Relaxed point defects in LiTa3O8 (P21/c)

Each is one defect in a periodic cell, named by the atoms that it adds and removes. Nearby atoms may have rearranged, and its site needn't be the most stable one. Unless it was free, the lattice is the bulk crystal's, which may come from another functional.

Rh in place of one Ta atom (Li8O64RhTa23, charge -2), loosely relaxed in r2SCAN:
96
Lattice="7.4633 -5.0443 0.0059 7.4633 5.0443 0.0059 2.9227 0 14.5844" pbc="T T T"
O 9.976 -0.481 0.531
O 2.462 -0.524 0.566
O 6.131 -2.203 0.732
O 6.174 2.833 0.695
Li 8.942 -3.748 1.223
Ta 5.175 1.237 1.176
Li 8.862 1.22 1.233
Ta 12.648 1.198 1.194
O 14.511 0.343 1.434
O 3.578 2.118 1.434
O 7.036 0.317 1.455
O 11.004 2.139 1.486
O 8.511 -2.039 2.287
Rh 10.358 -1.272 2.339
O 4.671 -0.426 2.258
O 12.242 -0.418 2.266
O 8.495 3.049 2.277
Ta 6.739 3.765 2.347
Ta 6.831 -1.318 2.365
Ta 2.916 -1.303 2.462
O 5.833 2.059 3.136
O 5.83 -2.977 3.158
O 2.12 0.356 3.174
O 9.565 0.366 3.193
O 10.528 -2.177 4.123
O 10.531 2.873 4.139
O 6.799 -0.456 4.181
O 14.291 -0.452 4.182
Ta 9.761 -3.703 4.807
Ta 9.696 1.172 4.822
Ta 5.847 1.23 4.925
Ta 13.318 1.206 4.937
O 7.952 2.092 5.045
O 7.933 -2.946 5.063
O 4.143 0.483 5.051
O 11.6 0.498 5.052
O 9.102 4.663 5.825
O 5.605 -2.207 5.88
O 9.08 -0.396 5.851
O 5.627 2.846 5.866
Li 3.735 -1.28 6.092
Ta 7.405 -1.289 6.141
Li 11.252 -1.284 6.086
Ta 7.481 3.778 6.124
O 6.504 0.34 6.604
O 13.972 0.329 6.607
O 10.195 -3.035 6.729
O 10.191 2 6.737
O 7.643 -1.99 7.873
O 7.666 3.065 7.87
O 3.868 -0.344 7.993
O 11.333 -0.342 7.998
Ta 10.425 -3.757 8.419
Li 6.619 1.3 8.414
Ta 10.43 1.293 8.414
Li 14.079 1.285 8.423
O 12.224 -2.858 8.732
O 12.228 2.189 8.739
O 8.763 -4.647 8.783
O 8.762 0.395 8.779
O 9.893 -2.101 9.543
O 6.236 -0.495 9.553
O 13.701 -0.497 9.556
O 9.9 2.946 9.553
Ta 4.529 -1.217 9.664
Ta 8.144 -1.223 9.706
Ta 11.994 -1.219 9.664
Ta 8.141 3.806 9.705
O 3.577 0.437 10.437
O 11.043 0.43 10.447
O 7.334 -2.859 10.487
O 7.34 2.179 10.483
O 12.001 -2.094 11.429
O 8.252 -0.342 11.393
O 15.714 -0.336 11.399
O 12.004 2.957 11.442
Ta 11.055 -3.734 12.226
Ta 7.439 1.291 12.194
Ta 11.052 1.301 12.22
Ta 14.906 1.297 12.187
O 9.347 -3.012 12.331
O 5.684 0.419 12.328
O 13.152 0.428 12.329
O 9.347 2.024 12.328
O 6.817 -2.126 13.102
O 14.29 -2.127 13.088
O 3.354 -0.335 13.142
O 10.821 -0.334 13.152
Ta 5.149 -1.231 13.463
Li 8.969 -1.239 13.506
Ta 12.627 -1.219 13.475
Li 8.964 3.805 13.477
O 11.721 -2.863 13.884
O 11.713 2.179 13.886
O 7.919 0.524 14.004
O 15.391 0.542 14.016

Rh in place of one Ta atom (Li8O64RhTa23, charge +2, atomic moments summing to 1.9 μB), loosely relaxed in r2SCAN:
96
Lattice="7.4633 -5.0443 0.0059 7.4633 5.0443 0.0059 2.9227 0 14.5844" pbc="T T T"
O 2.464 -0.514 0.563
O 9.91 -0.526 0.605
O 6.14 -2.184 0.728
O 6.152 2.865 0.705
Li 8.838 -3.786 1.106
Ta 5.253 1.224 1.118
Li 8.868 1.245 1.135
Ta 12.664 1.224 1.127
O 14.482 0.354 1.444
O 7.032 0.331 1.481
O 3.58 2.124 1.487
O 11.021 2.146 1.503
O 8.514 -2.037 2.278
O 4.707 -0.406 2.268
O 12.152 -0.414 2.259
O 8.511 3.03 2.266
Ta 6.811 3.758 2.34
Ta 6.804 -1.333 2.368
Ta 10.425 -1.338 2.431
Ta 2.947 -1.243 2.36
O 5.829 2.109 3.143
O 5.836 -2.952 3.183
O 2.136 0.347 3.208
O 9.579 0.309 3.249
O 10.529 -2.183 4.139
O 10.509 2.898 4.105
O 6.814 -0.443 4.207
O 14.266 -0.449 4.171
Ta 9.754 1.33 4.824
Ta 9.698 -3.814 4.905
Ta 13.337 1.154 4.916
Ta 5.845 1.263 4.865
O 7.933 -2.964 5.064
O 4.161 0.503 5.069
O 11.6 0.504 5.068
O 7.933 2.058 5.083
O 9.001 -0.469 5.786
O 9.102 4.634 5.834
O 5.637 -2.18 5.865
O 5.644 2.821 5.902
Rh 7.313 -1.276 6.026
Li 11.321 -1.344 6.212
Li 3.726 -1.23 6.184
Ta 7.443 3.745 6.209
O 6.547 0.315 6.642
O 13.984 0.331 6.616
O 10.182 -3.049 6.741
O 10.159 1.928 6.716
O 7.653 -1.938 7.683
O 7.678 3.028 7.894
O 11.338 -0.36 8.002
O 3.887 -0.35 7.987
Ta 10.436 -3.762 8.445
Ta 10.434 1.259 8.444
Li 14.038 1.207 8.496
Li 6.653 1.293 8.543
O 12.227 -2.861 8.74
O 8.749 0.357 8.742
O 12.227 2.177 8.7
O 8.761 -4.663 8.77
O 9.87 -2.114 9.533
O 6.291 -0.552 9.491
Ta 4.548 -1.238 9.641
O 13.724 -0.517 9.573
O 9.917 2.929 9.554
Ta 12.016 -1.228 9.676
Ta 8.177 3.828 9.742
Ta 8.174 -1.177 9.811
O 7.319 -2.871 10.42
O 3.597 0.424 10.421
O 11.031 0.435 10.426
O 7.334 2.169 10.476
O 8.298 -0.336 11.441
O 15.736 -0.343 11.426
O 12.02 2.961 11.435
O 12.001 -2.082 11.45
Ta 14.879 1.316 12.134
Ta 11.034 -3.733 12.202
Ta 11.038 1.315 12.21
Ta 7.413 1.366 12.192
O 9.324 -3.019 12.306
O 5.704 0.42 12.315
O 13.146 0.419 12.328
O 9.333 2.035 12.33
O 6.822 -2.127 13.084
O 14.276 -2.112 13.131
O 3.368 -0.323 13.141
O 10.813 -0.316 13.161
Ta 5.151 -1.23 13.422
Li 8.972 -1.243 13.433
Li 8.983 3.841 13.41
Ta 12.585 -1.209 13.474
O 11.701 -2.855 13.873
O 11.712 2.19 13.871
O 7.93 0.521 14.011
O 15.366 0.547 14.007

Rh in place of one Ta atom (Li8O64RhTa23, charge +4), loosely relaxed in r2SCAN:
96
Lattice="7.4633 -5.0443 0.0059 7.4633 5.0443 0.0059 2.9227 0 14.5844" pbc="T T T"
O 2.459 -0.507 0.552
O 9.904 -0.529 0.602
O 6.128 -2.188 0.74
O 6.142 2.868 0.714
Li 8.823 -3.772 1.099
Ta 5.243 1.222 1.113
Ta 12.652 1.214 1.112
Li 8.849 1.257 1.116
O 7.023 0.347 1.483
O 14.471 0.369 1.46
O 3.582 2.131 1.531
O 11.015 2.147 1.507
O 8.499 -2.026 2.28
Ta 2.939 -1.243 2.322
O 4.7 -0.401 2.273
O 12.147 -0.404 2.272
O 8.501 3.039 2.28
Ta 6.798 3.764 2.333
Ta 6.791 -1.317 2.36
Ta 10.405 -1.312 2.413
O 5.835 -2.932 3.227
O 9.582 0.333 3.236
O 2.13 0.359 3.195
O 5.83 2.109 3.172
O 10.51 2.91 4.107
O 10.46 -2.144 4.17
O 6.799 -0.456 4.221
O 14.26 -0.455 4.187
Ta 9.778 1.352 4.807
Ta 9.744 -3.85 4.885
Ta 13.331 1.128 4.896
Ta 5.871 1.268 4.87
O 7.933 -2.93 5.111
O 4.15 0.541 5.087
O 11.597 0.491 5.079
O 7.927 1.998 5.136
O 8.952 -0.505 5.753
O 9.095 4.632 5.816
O 5.685 -2.166 5.901
O 5.658 2.821 5.925
Rh 7.36 -1.294 6.038
Li 11.325 -1.342 6.225
Li 3.718 -1.243 6.208
Ta 7.437 3.754 6.236
O 6.549 0.247 6.64
O 14.006 0.37 6.628
O 10.169 1.93 6.705
O 10.109 -3.028 6.76
O 7.729 -1.936 7.67
O 7.701 3.034 7.902
O 11.348 -0.36 7.994
O 3.884 -0.34 7.974
Ta 10.434 1.251 8.435
Ta 10.423 -3.763 8.474
Li 14.038 1.196 8.542
Li 6.657 1.309 8.585
O 12.228 -2.857 8.714
O 8.747 0.339 8.719
O 12.239 2.18 8.666
O 8.766 -4.673 8.783
O 6.306 -0.573 9.431
O 9.939 2.926 9.548
O 9.891 -2.113 9.554
Ta 4.542 -1.247 9.634
O 13.742 -0.521 9.573
Ta 12.029 -1.224 9.676
Ta 8.187 -1.193 9.824
Ta 8.19 3.811 9.773
O 7.317 -2.877 10.405
O 3.61 0.428 10.403
O 11.034 0.444 10.403
O 7.33 2.151 10.457
O 12.014 -2.083 11.442
O 15.746 -0.351 11.441
O 8.297 -0.338 11.438
O 12.033 2.964 11.421
Ta 14.871 1.316 12.129
Ta 11.029 -3.732 12.201
Ta 11.039 1.316 12.205
Ta 7.41 1.366 12.191
O 9.317 -3.023 12.297
O 5.705 0.413 12.294
O 13.142 0.416 12.315
O 9.33 2.03 12.317
O 6.825 -2.131 13.081
O 14.279 -2.114 13.129
O 3.367 -0.326 13.125
O 10.811 -0.324 13.142
Ta 5.156 -1.227 13.4
Li 8.969 -1.248 13.425
Li 8.994 3.835 13.403
Ta 12.591 -1.212 13.458
O 11.7 -2.856 13.862
O 11.706 2.194 13.855
O 7.916 0.521 14.011
O 15.349 0.54 14.002

Rh in place of one Ta atom (Li8O64RhTa23, charge -4), loosely relaxed in r2SCAN:
96
Lattice="7.4633 -5.0443 0.0059 7.4633 5.0443 0.0059 2.9227 0 14.5844" pbc="T T T"
O 6.097 -2.215 0.584
O 2.418 -0.517 0.553
O 9.947 -0.501 0.552
O 6.131 2.919 0.665
Li 8.906 -3.822 1.227
O 7.026 0.333 1.195
Li 8.883 1.238 1.185
Ta 12.718 1.212 1.161
Ta 5.261 1.3 1.157
O 14.483 0.338 1.457
O 3.542 2.149 1.452
O 11.029 2.121 1.479
O 4.678 -0.426 2.147
O 8.527 -2.011 2.189
Ta 6.792 -1.281 2.23
O 8.51 3.03 2.25
O 12.161 -0.428 2.266
Ta 2.954 -1.328 2.444
Ta 10.399 -1.298 2.446
Ta 6.776 3.721 2.451
O 5.863 -2.896 3.115
O 5.847 2.098 3.075
O 2.159 0.365 3.157
O 9.62 0.357 3.151
O 6.788 -0.255 3.766
O 10.541 -2.152 4.122
O 10.522 2.913 4.111
O 14.293 -0.44 4.16
Ta 9.751 -3.85 4.88
Ta 9.791 1.113 4.938
O 7.997 -3.014 4.998
O 4.203 0.514 5.043
O 11.698 0.598 5.043
Ta 13.455 1.484 5.028
O 7.994 2.097 5.046
Ta 6.045 1.001 5.094
O 9.098 -0.329 5.812
O 5.67 2.833 5.833
O 9.112 4.654 5.81
O 5.383 -2.108 5.974
Rh 7.284 -1.249 5.99
Li 11.328 -1.29 6.05
Li 3.667 -1.234 6.135
Ta 7.371 3.738 6.094
O 14.003 0.373 6.592
O 10.239 -3.029 6.73
O 6.481 0.421 6.81
O 10.182 2.055 6.769
O 7.649 3.114 7.864
O 7.713 -2.216 8.037
O 3.845 -0.31 8.031
O 11.356 -0.327 8.005
Li 14.032 1.298 8.341
Ta 10.399 -3.708 8.44
Ta 10.413 1.296 8.436
Li 6.651 1.284 8.506
O 8.788 -4.667 8.816
O 12.239 -2.85 8.753
O 8.771 0.391 8.78
O 12.22 2.201 8.764
Ta 8.109 -1.314 9.535
O 9.965 -2.084 9.61
O 6.226 -0.484 9.59
O 13.694 -0.48 9.578
O 9.88 2.938 9.564
Ta 4.522 -1.199 9.662
Ta 11.982 -1.22 9.676
Ta 8.119 3.812 9.711
O 11.04 0.448 10.447
O 3.568 0.453 10.461
O 7.32 2.176 10.472
O 7.324 -2.843 10.583
O 8.24 -0.348 11.434
O 15.708 -0.346 11.417
O 12.017 -2.083 11.461
O 11.983 2.967 11.456
Ta 7.458 1.197 12.139
Ta 11.047 -3.738 12.242
Ta 11.031 1.297 12.229
Ta 14.896 1.288 12.203
O 5.65 0.416 12.333
O 13.131 0.43 12.342
O 9.333 2.041 12.328
O 9.337 -3.023 12.362
O 14.284 -2.114 13.09
O 10.812 -0.345 13.129
O 6.791 -2.144 13.156
O 3.323 -0.331 13.153
Li 8.949 -1.214 13.402
Li 8.908 3.777 13.435
Ta 5.131 -1.235 13.457
Ta 12.655 -1.247 13.451
O 11.71 -2.861 13.9
O 11.686 2.174 13.894
O 15.38 0.493 14.037
O 7.865 0.588 14.005

Rh in place of one Ta atom (Li8O64RhTa23, charge -3, atomic moments summing to 1 μB), loosely relaxed in r2SCAN:
96
Lattice="7.4633 -5.0443 0.0059 7.4633 5.0443 0.0059 2.9227 0 14.5844" pbc="T T T"
O 6.125 -2.204 0.636
O 2.439 -0.518 0.562
O 9.943 -0.513 0.563
O 6.131 2.893 0.684
Li 8.906 -3.827 1.219
Li 8.892 1.234 1.182
Ta 12.724 1.208 1.151
Ta 5.24 1.279 1.161
O 7.033 0.33 1.314
O 14.485 0.321 1.451
O 3.546 2.141 1.467
O 11.041 2.121 1.477
O 8.519 -2.02 2.219
O 4.692 -0.429 2.192
Ta 6.796 -1.291 2.29
O 12.163 -0.43 2.262
O 8.519 3.023 2.253
Ta 2.962 -1.337 2.449
Ta 10.402 -1.284 2.444
Ta 6.789 3.709 2.44
O 5.859 -2.927 3.122
O 5.853 2.085 3.105
O 2.153 0.354 3.162
O 9.615 0.356 3.156
O 6.791 -0.343 3.944
O 10.528 -2.157 4.12
O 10.53 2.901 4.115
O 14.291 -0.453 4.158
Ta 9.731 -3.837 4.867
Ta 9.762 1.125 4.941
O 7.968 -3.05 4.999
O 4.177 0.517 5.049
O 11.673 0.554 5.038
Ta 13.405 1.392 5.003
O 7.989 2.107 5.041
Ta 5.976 1.091 5.073
O 9.099 -0.334 5.807
O 5.651 2.862 5.82
O 9.113 4.647 5.816
O 5.429 -2.145 5.922
Rh 7.32 -1.282 5.96
Li 11.309 -1.3 6.071
Li 3.702 -1.249 6.135
Ta 7.408 3.748 6.108
O 13.995 0.356 6.598
O 10.218 -3.034 6.723
O 6.494 0.435 6.738
O 10.198 2.047 6.758
O 7.652 3.099 7.861
O 7.658 -2.099 7.959
O 3.853 -0.318 8.018
O 11.347 -0.32 8.005
Li 14.043 1.328 8.335
Ta 10.41 -3.721 8.428
Ta 10.424 1.306 8.439
Li 6.641 1.284 8.476
O 12.234 -2.845 8.741
O 8.773 -4.648 8.797
O 8.767 0.414 8.782
O 12.221 2.207 8.762
Ta 8.103 -1.289 9.514
O 9.938 -2.085 9.574
O 6.218 -0.46 9.589
O 13.692 -0.485 9.569
O 9.882 2.953 9.561
Ta 4.524 -1.193 9.669
Ta 11.981 -1.217 9.672
Ta 8.122 3.826 9.71
O 11.039 0.451 10.446
O 7.327 -2.844 10.533
O 3.565 0.458 10.455
O 7.321 2.191 10.475
O 8.233 -0.339 11.402
O 15.707 -0.329 11.407
O 12.01 -2.075 11.457
O 11.99 2.971 11.457
Ta 7.466 1.206 12.129
Ta 11.048 -3.733 12.241
Ta 11.036 1.301 12.23
Ta 14.897 1.314 12.18
O 5.657 0.427 12.341
O 13.143 0.434 12.341
O 9.337 2.042 12.33
O 9.336 -3.015 12.354
O 6.803 -2.129 13.136
O 14.288 -2.12 13.099
O 10.816 -0.334 13.143
O 3.331 -0.326 13.156
Li 8.96 -1.219 13.409
Ta 12.658 -1.243 13.447
Li 8.912 3.781 13.444
Ta 5.136 -1.227 13.461
O 11.709 -2.854 13.897
O 11.697 2.18 13.896
O 15.382 0.51 14.025
O 7.9 0.57 14.01

Rh in place of one Ta atom (Li8O64RhTa23, charge -1, atomic moments summing to 1 μB), relaxed in r2SCAN:
96
Lattice="7.4633 -5.0443 0.0059 7.4633 5.0443 0.0059 2.9227 0 14.5844" pbc="T T T"
O 2.462 -0.524 0.574
O 9.978 -0.488 0.569
O 6.129 -2.205 0.733
O 6.148 2.838 0.7
Li 8.922 -3.767 1.211
Ta 5.201 1.232 1.166
Li 8.862 1.218 1.221
Ta 12.65 1.199 1.175
O 7.023 0.317 1.449
O 14.485 0.33 1.445
O 3.559 2.14 1.464
O 11.006 2.133 1.489
O 8.519 -2.049 2.285
O 4.675 -0.423 2.259
O 12.205 -0.446 2.265
O 8.493 3.037 2.275
Ta 2.924 -1.305 2.447
Ta 6.822 -1.323 2.372
Rh 10.364 -1.294 2.354
Ta 6.752 3.75 2.37
O 5.833 2.06 3.139
O 5.834 -2.974 3.156
O 9.593 0.329 3.173
O 2.132 0.36 3.171
O 10.53 -2.157 4.107
O 10.52 2.86 4.126
O 6.804 -0.453 4.166
O 14.284 -0.449 4.175
Ta 9.739 -3.732 4.823
Ta 9.699 1.173 4.837
Ta 5.853 1.226 4.926
Ta 13.316 1.207 4.936
O 4.143 0.499 5.04
O 11.603 0.494 5.044
O 7.96 2.09 5.037
O 7.941 -2.945 5.05
O 9.085 -0.407 5.82
O 9.101 4.669 5.803
O 5.613 -2.201 5.872
O 5.638 2.849 5.862
Li 3.729 -1.278 6.089
Li 11.269 -1.28 6.097
Ta 7.472 3.769 6.136
Ta 7.404 -1.294 6.154
O 6.514 0.34 6.6
O 13.981 0.332 6.601
O 10.197 -3.037 6.717
O 10.189 1.983 6.718
O 7.65 -1.992 7.871
O 7.672 3.063 7.865
O 3.868 -0.337 7.994
O 11.335 -0.337 8.001
Ta 10.427 -3.75 8.42
Li 6.614 1.3 8.416
Ta 10.431 1.296 8.416
Li 14.074 1.284 8.425
O 12.223 -2.852 8.732
O 12.224 2.194 8.734
O 8.764 -4.644 8.776
O 8.762 0.396 8.774
O 9.893 -2.097 9.546
O 9.897 2.948 9.55
O 6.24 -0.496 9.551
O 13.706 -0.497 9.554
Ta 4.53 -1.214 9.664
Ta 8.147 -1.213 9.714
Ta 11.997 -1.215 9.67
Ta 8.147 3.822 9.711
O 3.577 0.444 10.436
O 11.04 0.436 10.447
O 7.33 -2.856 10.484
O 7.335 2.187 10.486
O 12.007 -2.082 11.443
O 8.254 -0.337 11.399
O 15.717 -0.332 11.402
O 12.004 2.961 11.446
Ta 11.053 -3.731 12.224
Ta 7.436 1.301 12.181
Ta 11.052 1.304 12.221
Ta 14.901 1.308 12.176
O 9.343 -3.014 12.336
O 5.686 0.424 12.332
O 13.153 0.426 12.339
O 9.343 2.022 12.335
O 6.818 -2.125 13.108
O 14.288 -2.126 13.11
O 3.357 -0.327 13.147
O 10.828 -0.328 13.168
Ta 5.149 -1.229 13.461
Li 8.974 -1.238 13.504
Ta 12.627 -1.22 13.479
Li 8.972 3.807 13.47
O 11.718 -2.856 13.89
O 11.71 2.185 13.888
O 7.914 0.528 14.015
O 15.385 0.536 14.017

Rh in place of one Ta atom (Li8O64RhTa23, charge +1, atomic moments summing to 2.8 μB), loosely relaxed in r2SCAN:
96
Lattice="7.4633 -5.0443 0.0059 7.4633 5.0443 0.0059 2.9227 0 14.5844" pbc="T T T"
O 9.868 -0.553 0.605
O 2.493 -0.535 0.584
O 6.178 -2.161 0.704
O 6.136 2.837 0.714
Li 8.845 -3.832 1.114
Li 8.898 1.226 1.14
Ta 12.724 1.226 1.145
Ta 5.145 1.266 1.146
O 14.503 0.309 1.446
O 7.041 0.313 1.47
O 3.499 2.142 1.473
O 11.065 2.133 1.487
O 8.38 -1.944 2.312
O 4.752 -0.436 2.271
O 12.156 -0.415 2.264
O 8.533 2.997 2.26
Ta 2.956 -1.324 2.435
Rh 6.674 -1.275 2.364
Ta 10.405 -1.236 2.445
Ta 6.825 3.717 2.38
O 5.884 -2.956 3.124
O 5.856 2.051 3.119
O 2.152 0.329 3.17
O 9.583 0.369 3.184
O 10.481 -2.19 4.077
O 14.274 -0.453 4.145
O 6.842 -0.447 4.116
O 10.536 2.862 4.122
Ta 9.707 -3.854 4.879
Ta 5.86 1.206 4.924
Ta 9.703 1.223 4.902
Ta 13.33 1.214 4.923
O 7.962 -2.967 5.04
O 4.149 0.494 5.025
O 11.614 0.504 5.022
O 7.957 2.101 5.042
O 5.639 -2.191 5.842
O 9.104 -0.401 5.811
O 5.62 2.844 5.845
O 9.082 4.639 5.813
Li 3.803 -1.296 6.169
Ta 7.448 -1.328 6.159
Li 11.252 -1.282 6.172
Ta 7.413 3.744 6.173
O 6.533 0.314 6.553
O 13.971 0.336 6.59
O 10.201 -3.059 6.712
O 10.196 1.99 6.727
O 7.671 -2.002 7.869
O 7.651 3.047 7.875
O 3.876 -0.338 8
O 11.338 -0.34 8.013
Ta 10.434 -3.752 8.429
Ta 10.432 1.29 8.444
Li 6.615 1.285 8.462
Li 14.066 1.286 8.461
O 12.225 -2.851 8.737
O 12.224 2.194 8.733
O 8.763 -4.655 8.773
O 8.759 0.391 8.776
O 9.894 -2.105 9.556
O 6.252 -0.5 9.55
O 13.711 -0.499 9.568
O 9.892 2.941 9.558
Ta 4.542 -1.217 9.667
Ta 8.158 -1.208 9.731
Ta 12.002 -1.218 9.678
Ta 8.157 3.84 9.729
O 3.574 0.438 10.432
O 11.038 0.442 10.445
O 7.315 -2.865 10.473
O 7.317 2.182 10.48
O 8.26 -0.34 11.417
O 15.725 -0.344 11.424
O 12.002 -2.08 11.465
O 12.01 2.962 11.453
Ta 11.035 -3.749 12.214
Ta 7.425 1.318 12.159
Ta 11.042 1.313 12.222
Ta 14.884 1.313 12.158
O 9.329 -3.024 12.327
O 5.689 0.42 12.336
O 9.33 2.026 12.337
O 13.15 0.414 12.351
O 6.825 -2.131 13.112
O 14.274 -2.132 13.132
O 3.36 -0.332 13.158
O 10.812 -0.321 13.164
Li 8.971 -1.206 13.397
Li 8.98 3.809 13.42
Ta 5.159 -1.23 13.455
Ta 12.594 -1.244 13.452
O 11.692 -2.87 13.89
O 11.712 2.185 13.891
O 7.922 0.53 14.033
O 15.398 0.541 14.028

Rh in place of one Ta atom (Li8O64RhTa23, charge +3, atomic moments summing to 0.9 μB), loosely relaxed in r2SCAN:
96
Lattice="7.4633 -5.0443 0.0059 7.4633 5.0443 0.0059 2.9227 0 14.5844" pbc="T T T"
O 2.46 -0.502 0.555
O 9.91 -0.529 0.611
O 6.134 -2.189 0.738
O 6.151 2.865 0.699
Li 8.824 -3.775 1.095
Ta 5.247 1.222 1.112
Ta 12.648 1.217 1.122
Li 8.864 1.252 1.121
O 7.029 0.341 1.49
O 14.475 0.368 1.456
O 3.584 2.127 1.514
O 11.017 2.154 1.508
O 8.505 -2.035 2.279
Ta 2.941 -1.223 2.328
O 4.708 -0.401 2.271
O 12.151 -0.41 2.266
O 8.508 3.033 2.272
Ta 6.808 3.759 2.319
Ta 6.798 -1.329 2.357
Ta 10.412 -1.328 2.426
O 5.824 2.115 3.148
O 5.829 -2.939 3.218
O 2.139 0.351 3.213
O 9.584 0.32 3.251
O 10.515 2.915 4.104
O 10.483 -2.159 4.168
O 6.802 -0.468 4.228
O 14.265 -0.474 4.175
Ta 5.846 1.267 4.848
Ta 9.785 1.359 4.807
Ta 9.713 -3.826 4.912
Ta 13.34 1.104 4.892
O 7.914 -2.989 5.073
O 4.164 0.505 5.078
O 11.596 0.486 5.072
O 7.925 1.99 5.133
O 8.947 -0.486 5.801
O 9.096 4.622 5.829
O 5.643 -2.179 5.893
O 5.651 2.811 5.909
Rh 7.322 -1.324 6.016
Li 11.342 -1.354 6.239
Li 3.689 -1.227 6.203
Ta 7.441 3.735 6.236
O 13.985 0.334 6.622
O 10.167 -3.041 6.746
O 6.54 0.288 6.661
O 10.163 1.921 6.71
O 7.679 -1.959 7.68
O 7.686 3.019 7.907
O 11.347 -0.361 8.003
O 3.901 -0.341 7.981
Ta 10.439 1.254 8.442
Ta 10.443 -3.762 8.454
Li 14.053 1.207 8.513
Li 6.656 1.301 8.591
O 12.233 -2.857 8.74
O 8.747 0.34 8.727
O 12.24 2.18 8.678
O 8.771 -4.668 8.771
O 9.877 -2.115 9.541
O 6.303 -0.563 9.479
Ta 4.554 -1.24 9.638
O 13.74 -0.524 9.58
O 9.932 2.927 9.551
Ta 12.028 -1.225 9.679
Ta 8.182 -1.181 9.83
Ta 8.192 3.83 9.76
O 7.319 -2.876 10.413
O 3.604 0.423 10.415
O 11.034 0.443 10.416
O 7.342 2.166 10.475
O 15.747 -0.345 11.439
O 12.029 2.963 11.431
O 12.007 -2.077 11.454
O 8.307 -0.334 11.45
Ta 14.876 1.318 12.131
Ta 11.035 -3.729 12.201
Ta 11.04 1.313 12.211
Ta 7.415 1.371 12.192
O 9.322 -3.021 12.306
O 5.707 0.421 12.306
O 13.146 0.417 12.326
O 9.335 2.033 12.332
O 6.828 -2.127 13.084
O 14.28 -2.113 13.139
O 3.371 -0.321 13.138
O 10.815 -0.314 13.163
Ta 5.154 -1.228 13.404
Li 8.976 -1.246 13.43
Li 8.989 3.842 13.401
Ta 12.588 -1.21 13.47
O 11.7 -2.854 13.871
O 11.715 2.195 13.865
O 7.924 0.514 14.013
O 15.355 0.543 14.008

Rh in place of one Ta atom (Li8O64RhTa23, atomic moments summing to 1.9 μB), loosely relaxed in r2SCAN:
96
Lattice="7.4633 -5.0443 0.0059 7.4633 5.0443 0.0059 2.9227 0 14.5844" pbc="T T T"
O 2.46 -0.525 0.577
O 9.974 -0.529 0.613
O 6.129 -2.199 0.723
O 6.14 2.844 0.702
Ta 5.203 1.234 1.146
Li 8.902 -3.787 1.178
Li 8.865 1.231 1.183
Ta 12.669 1.214 1.158
O 7.02 0.324 1.442
O 14.462 0.319 1.455
O 3.546 2.131 1.467
O 11.005 2.128 1.486
O 8.528 -2.037 2.265
O 12.153 -0.452 2.267
O 4.687 -0.425 2.258
O 8.501 3.027 2.275
Ta 2.948 -1.312 2.428
Ta 6.821 -1.311 2.37
Rh 10.378 -1.299 2.387
Ta 6.774 3.725 2.375
O 5.828 2.069 3.143
O 5.839 -2.963 3.15
O 9.61 0.332 3.179
O 2.135 0.363 3.168
O 10.51 -2.141 4.039
O 10.52 2.867 4.121
O 6.806 -0.443 4.155
O 14.269 -0.444 4.16
Ta 9.703 1.194 4.849
Ta 9.694 -3.827 4.862
Ta 5.864 1.216 4.921
Ta 13.312 1.21 4.923
O 7.96 -2.938 5.032
O 4.139 0.525 5.028
O 11.605 0.493 5.046
O 7.955 2.095 5.035
O 9.096 -0.41 5.802
O 9.088 4.664 5.794
O 5.63 -2.198 5.865
O 5.628 2.853 5.86
Li 3.773 -1.289 6.133
Ta 7.416 -1.294 6.164
Li 11.26 -1.266 6.161
Ta 7.421 3.749 6.155
O 6.521 0.34 6.595
O 13.989 0.34 6.594
O 10.207 -3.03 6.701
O 10.19 1.982 6.717
O 7.663 -1.995 7.87
O 7.667 3.061 7.866
O 3.872 -0.33 7.993
O 11.34 -0.333 8.012
Ta 10.433 -3.741 8.416
Li 6.615 1.296 8.447
Ta 10.43 1.298 8.425
Li 14.073 1.292 8.446
O 12.224 -2.845 8.735
O 12.222 2.2 8.732
O 8.769 -4.645 8.768
O 8.762 0.393 8.775
O 9.895 2.95 9.55
O 9.896 -2.099 9.551
O 6.245 -0.5 9.554
O 13.712 -0.495 9.56
Ta 4.532 -1.211 9.667
Ta 8.154 -1.211 9.723
Ta 12.003 -1.211 9.68
Ta 8.156 3.839 9.725
O 3.574 0.449 10.432
O 7.325 -2.862 10.477
O 11.041 0.439 10.45
O 7.331 2.187 10.477
O 8.26 -0.342 11.409
O 15.726 -0.335 11.415
O 12.002 2.963 11.45
O 12.011 -2.076 11.458
Ta 11.047 -3.734 12.217
Ta 7.431 1.305 12.164
Ta 11.049 1.305 12.226
Ta 14.894 1.316 12.171
O 9.336 -3.018 12.339
O 5.684 0.425 12.327
O 9.338 2.018 12.336
O 13.155 0.418 12.351
O 6.818 -2.125 13.109
O 14.286 -2.128 13.113
O 3.357 -0.323 13.151
O 10.835 -0.326 13.181
Li 8.97 3.813 13.447
Ta 5.148 -1.225 13.456
Li 8.973 -1.231 13.466
Ta 12.626 -1.232 13.479
O 11.714 -2.856 13.891
O 11.712 2.188 13.891
O 7.905 0.529 14.013
O 15.374 0.529 14.024
